Relaxed surfaces of TlMg3Zn8Te12 (P1)

Miller indices refer to the conventional cell with roughly a = 11.6 Å, b = 11.6 Å, c = 14.6 Å, alpha = 120.4°, beta = 120.4°, gamma = 69.4°. A slab's termination, or an adsorbate's site, needn't be the most stable one. Unless it was free, the lattice is the bulk crystal's, which may come from another functional.

A (001) slab (6 Mg, 24 Te, 2 Tl and 16 Zn atoms), relaxed in r2SCAN with the first 19 atoms held:
48
Lattice="11.6905 0 0 4.1336 10.9514 0 0 0 25.2282" pbc="T T F"
Te 2.671 3.177 10.547
Te 11.837 6.65 10.515
Te 9.216 10.618 10.468
Zn 10.37 0.421 11.648
Mg 7.722 3.952 11.617
Zn 5.152 7.664 11.616
Te 5.189 10.315 11.941
Te 7.621 6.731 12.006
Te 10.324 3.003 12.053
Te 12.51 9.974 12.616
Zn 5.99 0.115 12.942
Zn 12.69 7.35 12.921
Mg 3.533 3.824 13.128
Te 3.498 6.612 13.432
Te 6.081 2.707 13.485
Zn 8.596 7.293 14.413
Zn 11.045 3.691 14.576
Mg 6.087 10.878 14.564
Te 11.06 6.347 14.768
Tl 10.934 0.905 6.209
Te 8.634 7.308 7.4
Te 11.198 3.783 7.55
Te 6.152 10.937 7.531
Zn 8.918 4.813 7.905
Zn 6.407 8.452 7.918
Te 6.875 3.408 8.924
Te 9.511 0.02 8.991
Te 4.449 7.054 9.063
Zn 7.105 0.815 9.38
Zn 4.55 4.474 9.393
Mg 13.678 8.287 9.413
Zn 2.541 0.527 9.996
Zn 11.827 3.981 10.047
Mg 9.323 7.824 10.056
Te 8.673 9.911 14.768
Te 1.803 2.691 14.957
Tl 13.582 10.764 15.484
Zn 6.986 3.576 15.915
Zn 4.568 7.07 15.945
Te 7.032 6.191 16.231
Te 9.433 2.589 16.277
Te 4.411 9.689 16.371
Zn 5.773 0.042 16.793
Zn 3.311 3.602 16.877
Mg 12.511 7.216 16.928
Te 5.406 2.389 17.738
Te 11.968 9.774 17.732
Te 3.04 5.957 17.836

A (1-10) slab (12 Mg, 48 Te, 4 Tl and 32 Zn atoms), relaxed in r2SCAN with the first 32 atoms held:
96
Lattice="14.7067 0 0 -2.8446 15.1534 0 0 0 25.7066" pbc="T T F"
Te -1.472 12.928 11.535
Te 8.01 1.443 11.604
Te -0.06 5.113 11.564
Zn 2.559 5.607 11.622
Te 6.578 9.048 11.592
Zn 1.14 13.309 11.649
Zn 10.647 1.865 11.68
Zn 6.64 3.763 11.725
Zn -1.39 7.427 11.712
Zn 9.228 9.484 11.713
Te 3.986 3.353 11.835
Te 2.52 10.979 11.803
Zn 5.173 11.304 11.838
Te 9.169 14.728 11.83
Zn 11.816 15.148 11.764
Te 10.659 7.184 11.854
Mg 7.289 0.028 13.917
Te 11.264 3.286 13.853
Mg -0.7 3.726 13.915
Zn 10.06 5.653 13.946
Te 2.94 7.079 13.856
Tl 5.825 7.328 13.887
Tl -2.002 10.933 13.895
Te 9.596 10.925 13.867
Zn 8.429 13.262 13.943
Te 1.714 14.693 13.853
Te 0.683 1.304 13.963
Zn 3.294 1.869 13.953
Te 7.49 4.912 13.967
Te -0.307 8.281 13.968
Zn 1.956 9.601 13.953
Te 5.814 12.743 13.958
Tl 0.313 0.375 6.58
Tl 6.668 3.798 6.82
Te 3.635 3.119 7.031
Te 9.119 14.568 7.035
Te 10.475 6.994 7.134
Te 2.513 10.745 7.103
Te 8.073 1.021 7.157
Te -0.163 4.986 7.201
Te 6.611 8.775 7.231
Te -1.419 12.529 7.175
Zn 10.525 1.331 7.853
Zn 2.321 5.13 7.864
Mg 13.078 7.178 7.892
Zn 9.085 8.99 7.94
Mg 5.106 10.974 7.864
Zn 1.024 12.705 7.871
Zn 13.998 3.62 9.392
Zn 5.941 7.487 9.418
Zn -2.122 11.439 9.388
Mg 8.626 13.333 9.414
Zn 4.53 15.139 9.425
Mg 3.299 1.892 9.478
Te 11.344 3.213 9.514
Mg 9.932 5.667 9.512
Te 3.289 6.982 9.495
Mg 1.911 9.441 9.456
Te 1.907 14.601 9.487
Te 0.581 1.356 9.631
Te 7.207 5.207 9.646
Te 9.963 10.838 9.561
Te -0.837 9.062 9.727
Te 5.863 12.804 9.746
Te 4.033 3.242 16.134
Te 10.705 7.041 16.125
Te 9.23 14.606 16.113
Te 7.955 1.414 16.243
Mg 10.699 1.898 16.241
Te 6.494 9.025 16.23
Mg 9.257 9.462 16.238
Te 2.598 10.859 16.161
Zn 5.228 11.414 16.19
Mg 1.192 13.305 16.245
Zn -2.843 15.14 16.178
Zn 6.662 3.736 16.27
Te -0.126 5.065 16.316
Mg 2.591 5.631 16.314
Zn -1.36 7.412 16.316
Te -1.54 12.802 16.261
Zn 3.15 1.43 17.79
Zn 9.819 5.229 17.777
Zn 5.711 7.141 17.832
Zn 1.724 9.017 17.775
Zn 12.351 10.922 17.824
Zn 8.378 12.803 17.771
Zn 4.308 14.694 17.841
Zn 13.76 3.21 17.914
Te 7.272 5.134 18.416
Te -0.806 8.89 18.411
Te 5.844 12.661 18.429
Te 0.624 1.207 18.45
Te 11.262 3.234 18.622
Te 3.235 7.066 18.599
Te 9.87 10.825 18.582
Te 1.83 14.633 18.606

A (1-10) slab (12 Mg, 48 Te, 4 Tl and 32 Zn atoms), relaxed in r2SCAN with the first 32 atoms held:
96
Lattice="14.7067 0 0 -2.8446 15.1534 0 0 0 25.7066" pbc="T T F"
Te -1.472 12.928 11.535
Te 8.01 1.443 11.604
Te -0.06 5.113 11.564
Zn 2.559 5.607 11.622
Te 6.578 9.048 11.592
Zn 1.14 13.309 11.649
Zn 10.647 1.865 11.68
Zn 6.64 3.763 11.725
Zn -1.39 7.427 11.712
Zn 9.228 9.484 11.713
Te 3.986 3.353 11.835
Te 2.52 10.979 11.803
Zn 5.173 11.304 11.838
Te 9.169 14.728 11.83
Zn 11.816 15.148 11.764
Te 10.659 7.184 11.854
Mg 7.289 0.028 13.917
Te 11.264 3.286 13.853
Mg -0.7 3.726 13.915
Zn 10.06 5.653 13.946
Te 2.94 7.079 13.856
Tl 5.825 7.328 13.887
Tl -2.002 10.933 13.895
Te 9.596 10.925 13.867
Zn 8.429 13.262 13.943
Te 1.714 14.693 13.853
Te 0.683 1.304 13.963
Zn 3.294 1.869 13.953
Te 7.49 4.912 13.967
Te -0.307 8.281 13.968
Zn 1.956 9.601 13.953
Te 5.814 12.743 13.958
Tl 0.161 0.263 6.477
Te 8.922 14.532 6.996
Te 3.661 3.197 7.13
Te 10.514 7.025 7.093
Te 2.498 10.76 7.085
Te -1.453 12.48 7.09
Te 8.116 1.092 7.203
Te -0.099 4.995 7.172
Te 6.641 8.796 7.167
Tl 6.418 3.277 7.831
Mg 13.133 7.22 7.842
Mg 5.095 10.966 7.832
Zn 0.97 12.718 7.818
Zn 10.619 1.412 7.921
Zn 2.331 5.278 7.925
Zn 9.12 9.034 7.913
Zn -0.639 3.649 9.406
Zn 5.909 7.659 9.398
Zn -2.103 11.511 9.381
Mg 8.624 13.324 9.434
Te 0.483 1.304 9.533
Te 11.384 3.266 9.539
Mg 10.042 5.734 9.487
Te 3.3 7.059 9.533
Mg 1.87 9.505 9.464
Te 1.897 14.603 9.451
Zn 4.522 15.059 9.496
Mg 3.173 1.81 9.579
Te 9.979 10.848 9.554
Te 7.252 5.338 9.698
Te -0.857 9.072 9.715
Te 5.86 12.785 9.722
Te 4.012 3.25 16.122
Te 10.691 7.055 16.109
Te 9.231 14.625 16.104
Zn 0.004 0.013 16.232
Te 7.949 1.424 16.226
Te 6.509 9.055 16.245
Mg 9.26 9.497 16.238
Te 2.598 10.877 16.152
Zn 5.23 11.412 16.208
Mg 10.694 1.903 16.256
Zn 6.64 3.734 16.264
Te -0.159 5.076 16.309
Mg 2.556 5.641 16.307
Zn -1.368 7.444 16.292
Te -1.529 12.881 16.291
Mg 1.186 13.321 16.278
Zn 3.131 1.448 17.804
Zn 9.797 5.245 17.76
Zn 5.689 7.169 17.811
Zn 1.702 9.032 17.758
Zn 12.361 10.986 17.809
Zn 8.382 12.817 17.766
Zn 4.31 14.717 17.846
Zn 13.74 3.249 17.933
Te 7.249 5.15 18.39
Te -0.825 8.922 18.39
Te 5.846 12.688 18.427
Te 0.607 1.264 18.489
Te 11.236 3.256 18.626
Te 3.215 7.08 18.582
Te 9.883 10.854 18.581
Te 1.839 14.671 18.621

A (100) slab (12 Mg, 48 Te, 4 Tl and 32 Zn atoms), relaxed in r2SCAN with the first 54 atoms held:
96
Lattice="11.6905 0 0 -4.2357 12.6773 0 0 0 34.2204" pbc="T T F"
Te 3.467 7.962 11.507
Zn -2.347 11.513 11.583
Mg 5.163 10.121 11.92
Te -0.748 6.633 12.187
Mg 0.962 8.809 12.431
Te 6.819 5.282 12.66
Zn 8.473 7.369 12.881
Te 2.691 3.954 12.96
Zn 4.321 6.049 13.125
Te 10.146 2.723 13.175
Te 6.147 1.009 13.747
Zn 0.226 4.663 13.68
Zn 7.696 3.177 14.101
Te -2.338 12.199 14.148
Mg 3.539 1.749 14.515
Te 4.944 10.69 14.689
Tl 10.821 0.394 14.83
Te 0.847 9.62 15.113
Te 4.14 7.396 15.398
Te 8.51 8.151 15.435
Zn 2.527 11.669 15.395
Zn -1.609 10.272 15.798
Te 0.331 5.296 16.262
Zn 6.134 8.849 16.281
Zn 1.754 7.542 16.529
Te 7.815 3.767 16.643
Mg 9.408 5.984 17.016
Te 3.36 2.282 17.22
Tl 4.957 4.95 17.204
Te 11.01 1.156 17.689
Zn 1.014 3.234 17.887
Te 2.586 12.456 17.928
Zn 8.499 1.83 18.266
Te -1.564 10.976 18.351
Zn 4.325 0.361 18.706
Te 6.089 9.529 18.806
Zn 7.663 11.682 18.994
Te 1.845 8.1 19.117
Mg 3.486 10.314 19.495
Te 9.251 6.735 19.718
Mg -0.702 8.881 19.992
Te 5.174 5.436 20.293
Te 0.975 4.101 20.42
Zn 6.809 7.504 20.46
Zn 2.682 6.14 20.723
Te 8.492 2.686 20.8
Zn -1.516 4.725 21.181
Te 4.446 1.148 21.26
Te -4.089 12.418 21.511
Zn 6.022 3.292 21.587
Mg 1.842 1.9 21.924
Te 3.385 11.089 22.191
Mg 9.331 0.588 22.435
Te -0.738 9.738 22.664
Tl 0.441 2.736 7.194
Te 2.829 9.441 7.475
Te -1.402 8.103 7.848
Te 7.089 11.258 7.908
Te 6.214 6.77 8.182
Zn 4.548 11.015 8.535
Te 2.014 5.247 8.648
Zn 0.516 9.596 8.667
Zn 3.765 7.36 8.887
Zn 7.908 8.656 8.862
Te 9.491 3.672 8.982
Mg -0.604 5.944 9.449
Te 5.168 2.401 9.49
Te 0.664 0.444 9.756
Mg 6.921 4.606 9.822
Zn 3.189 3.75 10.37
Zn 10.104 1.751 10.631
Te 4.143 12.412 10.66
Te 0.143 11.01 10.859
Zn 5.874 0.53 11.137
Te 7.783 9.388 11.407
Zn 0.908 11.805 22.807
Te 6.764 8.446 22.936
Zn -3.228 10.506 23.201
Te 2.61 6.96 23.27
Zn 4.213 9.001 23.65
Te -1.42 5.518 23.735
Mg 7.568 5.943 23.737
Te 5.723 4.019 24.201
Zn 0.268 7.741 24.177
Te 1.857 2.876 24.631
Zn -0.667 3.209 24.612
Zn 6.741 1.87 25.011
Te 9.299 1.337 25.204
Zn 2.376 0.496 25.359
Te 0.788 12.632 25.423
Te -3.201 11.071 25.826
Zn 5.994 11.613 25.774
Te 4.432 9.648 26.249
Mg 1.745 10.124 26.195
Tl 2.928 6.134 26.38
Te 0.254 7.981 26.751

A (010) slab (12 Mg, 48 Te, 4 Tl and 32 Zn atoms), relaxed in r2SCAN with the first 54 atoms held:
96
Lattice="11.7056 0 0 4.2473 12.6753 0 0 0 34.2902" pbc="T T F"
Te 9.06 5.388 11.629
Zn 3.116 1.88 11.685
Zn 10.675 3.3 11.998
Te 4.86 6.842 12.145
Mg 6.501 4.625 12.481
Te 12.257 8.201 12.728
Mg 2.296 6.049 12.969
Te 8.215 9.518 13.212
Zn 9.8 7.367 13.266
Te 3.935 10.676 13.302
Zn 5.73 8.751 13.775
Te 11.54 12.292 13.826
Te 3.254 1.158 14.245
Zn 13.178 10.212 14.222
Te 10.553 2.786 14.648
Zn 9.059 11.676 14.623
Tl 0.454 0.384 14.836
Te 6.273 3.865 15.168
Mg 8.047 1.752 15.479
Te 9.621 6.005 15.525
Te 2.327 5.322 15.677
Zn 3.864 3.147 15.917
Te 5.715 8.002 16.331
Zn 11.633 4.563 16.384
Zn 7.229 5.839 16.651
Te 13.423 9.594 16.761
Zn 3.225 7.451 17.097
Tl 10.521 8.501 17.219
Te 8.956 11.187 17.193
Te 4.763 12.341 17.727
Mg 6.504 10.173 17.964
Te 8.113 1.011 18.169
Zn 14.013 11.587 18.396
Te 3.916 2.434 18.46
Zn 5.587 0.384 18.791
Te 11.483 3.775 18.876
Zn 1.45 1.714 19.106
Te 7.422 5.25 19.232
Zn 8.99 3.112 19.567
Te 3.16 6.746 19.667
Mg 4.825 4.558 20.038
Te 10.601 8.05 20.329
Mg 12.327 5.911 20.529
Te 6.487 9.369 20.664
Zn 8.162 7.275 20.852
Te 13.981 10.722 20.913
Zn 3.971 8.691 21.278
Te 9.83 12.17 21.318
Te 1.483 0.942 21.621
Zn 11.492 10.109 21.677
Zn 7.345 11.529 21.991
Te 8.988 2.395 22.137
Mg 10.629 0.179 22.474
Te 4.68 3.755 22.721
Te 12.3 2.818 7.202
Tl 5.383 12.254 7.309
Te 7.935 4.266 7.543
Te 3.877 5.629 8.101
Te 11.49 6.83 8.414
Mg 9.932 2.67 8.484
Zn 13.111 4.743 8.783
Te 7.34 8.314 8.752
Zn 5.727 4.033 8.866
Zn 8.957 6.248 8.965
Te 3.33 9.791 9.158
Zn 4.89 7.643 9.5
Te 10.757 11.185 9.506
Mg 12.409 8.993 9.928
Te 6.538 12.487 10.304
Mg 8.298 10.284 10.435
Te 9.812 1.102 10.777
Zn 4.095 11.671 10.779
Te 5.615 2.462 10.973
Zn 7.266 0.3 11.17
Te 1.458 3.921 11.393
Mg 6.419 1.619 22.886
Te 12.278 5.078 23.186
Zn 2.234 2.941 23.316
Te 8.08 6.478 23.395
Zn 9.688 4.44 23.714
Te 3.987 7.759 23.819
Zn 13.13 7.449 23.928
Zn 5.746 5.621 24.256
Te 11.347 9.269 24.272
Mg 4.899 10.19 24.631
Te 7.55 10.628 24.572
Zn 12.226 11.508 25.082
Te 14.766 12.133 25.25
Zn 3.659 0.304 25.434
Te 6.335 0.789 25.635
Zn 11.476 1.82 25.853
Te 2.265 2.368 25.938
Zn 7.29 3.178 26.293
Te 9.812 3.71 26.311
Tl 8.459 7.064 26.547
Te 5.802 5.159 26.809

A (010) slab (12 Mg, 48 Te, 4 Tl and 32 Zn atoms), relaxed in r2SCAN with the first 54 atoms held:
96
Lattice="11.7056 0 0 4.2473 12.6753 0 0 0 34.2902" pbc="T T F"
Te 9.06 5.388 11.629
Zn 3.116 1.88 11.685
Zn 10.675 3.3 11.998
Te 4.86 6.842 12.145
Mg 6.501 4.625 12.481
Te 12.257 8.201 12.728
Mg 2.296 6.049 12.969
Te 8.215 9.518 13.212
Zn 9.8 7.367 13.266
Te 3.935 10.676 13.302
Zn 5.73 8.751 13.775
Te 11.54 12.292 13.826
Te 3.254 1.158 14.245
Zn 13.178 10.212 14.222
Te 10.553 2.786 14.648
Zn 9.059 11.676 14.623
Tl 0.454 0.384 14.836
Te 6.273 3.865 15.168
Mg 8.047 1.752 15.479
Te 9.621 6.005 15.525
Te 2.327 5.322 15.677
Zn 3.864 3.147 15.917
Te 5.715 8.002 16.331
Zn 11.633 4.563 16.384
Zn 7.229 5.839 16.651
Te 13.423 9.594 16.761
Zn 3.225 7.451 17.097
Tl 10.521 8.501 17.219
Te 8.956 11.187 17.193
Te 4.763 12.341 17.727
Mg 6.504 10.173 17.964
Te 8.113 1.011 18.169
Zn 14.013 11.587 18.396
Te 3.916 2.434 18.46
Zn 5.587 0.384 18.791
Te 11.483 3.775 18.876
Zn 1.45 1.714 19.106
Te 7.422 5.25 19.232
Zn 8.99 3.112 19.567
Te 3.16 6.746 19.667
Mg 4.825 4.558 20.038
Te 10.601 8.05 20.329
Mg 12.327 5.911 20.529
Te 6.487 9.369 20.664
Zn 8.162 7.275 20.852
Te 13.981 10.722 20.913
Zn 3.971 8.691 21.278
Te 9.83 12.17 21.318
Te 1.483 0.942 21.621
Zn 11.492 10.109 21.677
Zn 7.345 11.529 21.991
Te 8.988 2.395 22.137
Mg 10.629 0.179 22.474
Te 4.68 3.755 22.721
Tl 5.862 10.566 7.235
Te 8.205 4.06 7.501
Te 1.165 2.04 7.944
Te 4.062 5.481 8.065
Te 11.665 6.606 8.303
Mg 10.146 2.469 8.554
Zn 5.958 3.896 8.779
Te 7.401 8.122 8.754
Zn 1.703 4.744 8.982
Zn 9.184 6.048 8.982
Te 3.344 9.673 9.147
Zn 4.911 7.527 9.547
Te 10.814 11.108 9.467
Te 1.973 0.184 9.903
Mg 12.42 8.824 9.882
Mg 8.638 9.847 10.457
Zn 3.914 11.649 10.772
Te 9.718 1.073 10.858
Te 5.618 2.421 10.942
Zn 7.178 0.239 11.218
Te 1.47 3.915 11.491
Mg 6.418 1.619 22.887
Te 12.28 5.077 23.185
Zn 2.234 2.941 23.32
Te 8.074 6.475 23.394
Zn 9.689 4.443 23.713
Te 3.983 7.759 23.817
Zn 13.123 7.453 23.926
Zn 5.743 5.621 24.259
Te 11.346 9.276 24.281
Mg 4.898 10.188 24.631
Te 7.55 10.628 24.57
Zn 12.23 11.508 25.096
Te 14.769 12.136 25.249
Zn 3.661 0.303 25.436
Te 6.336 0.792 25.636
Zn 11.478 1.823 25.854
Te 2.268 2.368 25.942
Zn 7.288 3.182 26.294
Te 9.812 3.712 26.309
Tl 8.456 7.07 26.543
Te 5.799 5.16 26.812
